Relaxed crystal structures

La3VO7 (Pnma), relaxed in r2SCAN:
{"group": "Pnma", "cell": {"a": 7.685, "b": 11.077, "c": 7.507}, "sites": [["La", "4c", 0.0083, 0.25, 0.212], ["La", "8d", 0.2445, 0.5297, 0.0638], ["V", "4c", 0.52, 0.25, 0.7627], ["O", "4c", 0.2351, 0.25, 0.6796], ["O", "8d", 0.0347, 0.1313, 0.9396], ["O", "8d", 0.044, 0.6257, 0.3994], ["O", "8d", 0.2518, 0.1188, 0.2807]]}

Y3NbO7 (I213), relaxed in r2SCAN:
{"group": "I2_13", "cell": {"a": 10.524}, "sites": [["Y", "12b", 0.9823, 0, 0.25], ["Y", "12b", 0.4794, 0, 0.25], ["Nb", "8a", 0.2247, 0.2247, 0.2247], ["O", "8a", 0.1163, 0.1163, 0.1163], ["O", "24c", 0.3836, 0.1457, 0.3772], ["O", "24c", 0.1325, 0.3511, 0.1304]]}

Y3NbO7 (R-3m), relaxed in r2SCAN:
{"group": "R-3m", "cell": {"a": 7.315, "c": 18.572}, "sites": [["Y", "18h", 0.1685, 0.8315, 0.079], ["Nb", "6c", 0, 0, 0.2535], ["O", "6c", 0, 0, 0.37], ["O", "18h", 0.8309, 0.1691, 0.2887], ["O", "18h", 0.1324, 0.8676, 0.1992]]}

La3VO7 (P63), relaxed in r2SCAN:
{"group": "P6_3", "cell": {"a": 8.788, "c": 4.921}, "sites": [["La", "6c", 0.1047, 0.3365, 0.25], ["V", "2b", "1/3", "2/3", 0.6763], ["O", "6c", 0.26, 0.1786, 0.2694], ["O", "6c", 0.1307, 0.5986, 0.5356], ["O", "2b", "1/3", "2/3", 0.0245]]}

Pr3VO7 (P63), relaxed in r2SCAN:
{"group": "P6_3", "cell": {"a": 8.695, "c": 4.862}, "sites": [["Pr", "6c", 0.1068, 0.3378, 0.25], ["V", "2b", "1/3", "2/3", 0.674], ["O", "6c", 0.2626, 0.179, 0.2646], ["O", "6c", 0.1283, 0.5969, 0.5314], ["O", "2b", "1/3", "2/3", 0.0267]]}

Ac3VO7 (P63), relaxed in r2SCAN:
{"group": "P6_3", "cell": {"a": 9.135, "c": 5.02}, "sites": [["Ac", "6c", 0.099, 0.3372, 0.25], ["V", "2b", "1/3", "2/3", 0.6763], ["O", "6c", 0.2592, 0.1836, 0.2607], ["O", "6c", 0.1385, 0.6046, 0.5404], ["O", "2b", "1/3", "2/3", 0.0178]]}
